Relaxed structures: Im-3m Nb(100) on Pm-3m YPd3(100)

8 cells of Nb(100) on 5 of YPd3(100), with [011] along [012]; the film is strained by −2.0% and −2.0% in the plane and +2.6% along its normal. The learned potential PET-MAD placed the film on the substrate, for up to three pairs of terminations. DFT then relaxed up to 6 Å on each side of the interface, with the rest of the substrate held and the rest of the film rigid, and the same atoms of each slab alone.

The interface (Nb56Pd45Y15), relaxed in r2SCAN+rVV10:
116
Lattice="4.083 8.1659 0 -8.1659 4.083 0 0 0 35.84" pbc="T T F"
Y 0 0.004 6.842
Y -4.083 4.087 6.842
Y 0 4.087 6.842
Y -4.083 8.169 6.842
Y 0 8.17 6.842
Pd -2.044 2.042 7.082
Pd -6.127 6.125 7.082
Pd -2.044 6.125 7.082
Pd 2.039 6.125 7.082
Pd -2.044 10.208 7.082
Pd -4.084 2.042 8.927
Pd -0.001 2.042 8.927
Pd -6.126 4.084 8.928
Pd -2.043 4.084 8.928
Pd 2.04 4.084 8.928
Pd -4.084 6.125 8.927
Pd -0.001 6.125 8.927
Pd -2.043 8.167 8.928
Pd 2.04 8.167 8.928
Pd -4.084 10.208 8.927
Pd -2.043 2.043 10.991
Y -4.086 4.083 10.997
Y -0.003 4.083 10.997
Pd -6.126 6.126 10.991
Pd -2.043 6.126 10.991
Pd 2.04 6.126 10.991
Y -4.086 8.166 10.997
Y -0.003 8.166 10.997
Y 4.08 8.166 10.997
Pd -2.043 10.209 10.991
Pd -4.084 2.042 13.048
Pd -0.017 2.021 13.003
Pd -6.146 4.099 13.003
Pd -2.097 4.115 13.035
Pd 2.04 4.083 13.048
Pd -0.033 6.071 13.035
Pd -4.052 6.178 13.035
Pd -1.989 8.135 13.035
Pd 2.06 8.15 13.004
Pd -4.069 10.227 13.004
Pd -2.04 1.993 14.924
Pd -6.174 6.122 14.922
Pd 2.089 6.125 14.925
Pd -2.043 10.256 14.924
Y -0.206 3.974 15.057
Y -4.192 4.289 15.06
Y 0.107 7.96 15.057
Y -3.877 8.274 15.059
Y 4.082 8.165 15.206
Pd -2.042 6.124 15.331
Pd -6.124 8.163 16.56
Pd 0.001 10.205 16.56
Pd -1.814 1.078 17.543
Pd -2.721 4.168 17.538
Pd -0.086 5.439 17.538
Pd -7.08 5.895 17.543
Pd 3.005 6.346 17.544
Pd -3.992 6.804 17.539
Pd -1.356 8.074 17.539
Pd -2.265 11.163 17.544
Nb -0.914 3.072 19.076
Nb -5.086 4.996 19.077
Nb 1.009 7.244 19.077
Nb -6.121 8.162 19.091
Nb -3.163 9.168 19.078
Nb 0.003 10.203 19.091
Nb -2.039 6.12 19.182
Nb -4.08 12.245 19.161
Nb -2.023 1.035 20.8
Nb -3.035 4.063 20.791
Nb 0.018 5.123 20.791
Nb -7.123 6.104 20.8
Nb 3.047 6.135 20.8
Nb -4.095 7.117 20.792
Nb -1.041 8.177 20.792
Nb -2.054 11.205 20.8
Nb -1.009 3.062 22.443
Nb -5.096 5.091 22.444
Nb -2.038 6.12 22.449
Nb 1.021 7.149 22.444
Nb -6.121 8.161 22.44
Nb -3.067 9.179 22.444
Nb 0.004 10.203 22.44
Nb -4.079 12.245 22.454
Nb -2.037 1.017 24.136
Nb -6.12 3.059 24.136
Nb -3.058 4.08 24.136
Nb 0.005 5.101 24.136
Nb -7.141 6.121 24.136
Nb -4.078 7.142 24.136
Nb -1.016 8.163 24.136
Nb -5.099 10.204 24.136
Nb -4.078 2.038 25.83
Nb -1.016 3.059 25.83
Nb -8.161 4.08 25.83
Nb -5.099 5.1 25.83
Nb -2.037 6.121 25.83
Nb 1.026 7.142 25.83
Nb -6.119 8.163 25.83
Nb -3.057 9.183 25.83
Nb -3.057 4.078 27.513
Nb 0.005 5.099 27.513
Nb -7.14 6.12 27.513
Nb -4.078 7.141 27.513
Nb -1.016 8.161 27.513
Nb 2.047 9.182 27.513
Nb -5.098 10.203 27.513
Nb -2.036 11.224 27.513
Nb -1.018 3.055 29.039
Nb -5.101 5.096 29.039
Nb -2.038 6.117 29.039
Nb 1.024 7.138 29.039
Nb -6.121 8.159 29.039
Nb -3.059 9.179 29.039
Nb 0.003 10.2 29.039
Nb -4.08 12.242 29.039

The strained slab of Im-3m Nb(100) alone (Nb56), relaxed in r2SCAN+rVV10:
56
Lattice="4.083 8.1659 0 -8.1659 4.083 0 0 0 23.04" pbc="T T F"
Nb -1.002 3.054 6.589
Nb -5.08 5.061 6.589
Nb -2.033 6.114 6.589
Nb 1.041 7.11 6.589
Nb -6.102 8.13 6.589
Nb -3.048 9.177 6.59
Nb 0.02 10.172 6.588
Nb -4.079 12.243 6.59
Nb -3.043 4.069 8.157
Nb 0.019 5.09 8.158
Nb -7.127 6.111 8.157
Nb -4.065 7.131 8.157
Nb -1.003 8.152 8.157
Nb 2.059 9.174 8.159
Nb -5.086 10.194 8.158
Nb -2.024 11.214 8.158
Nb -4.062 2.03 9.818
Nb -1.002 3.057 9.818
Nb -8.148 4.078 9.818
Nb -5.083 5.092 9.817
Nb -2.023 6.119 9.817
Nb 1.041 7.133 9.819
Nb -6.103 8.154 9.818
Nb -3.042 9.181 9.817
Nb -2.019 1.015 11.521
Nb -6.102 3.056 11.521
Nb -3.04 4.077 11.521
Nb 0.023 5.098 11.521
Nb -7.123 6.118 11.521
Nb -4.06 7.139 11.521
Nb -0.998 8.16 11.521
Nb -5.081 10.201 11.521
Nb -4.06 2.035 13.216
Nb -0.998 3.056 13.216
Nb -8.143 4.077 13.216
Nb -5.081 5.098 13.216
Nb -2.018 6.118 13.216
Nb 1.044 7.139 13.216
Nb -6.101 8.16 13.216
Nb -3.039 9.181 13.216
Nb -2.018 1.013 14.899
Nb -6.101 3.055 14.899
Nb -3.039 4.075 14.899
Nb 0.023 5.096 14.899
Nb -7.122 6.117 14.899
Nb -4.06 7.138 14.899
Nb -0.998 8.159 14.899
Nb -5.08 10.2 14.899
Nb -4.062 2.031 16.425
Nb -1 3.052 16.425
Nb -8.145 4.073 16.425
Nb -5.082 5.093 16.425
Nb -2.02 6.114 16.425
Nb 1.042 7.135 16.425
Nb -6.103 8.156 16.425
Nb -3.041 9.177 16.425
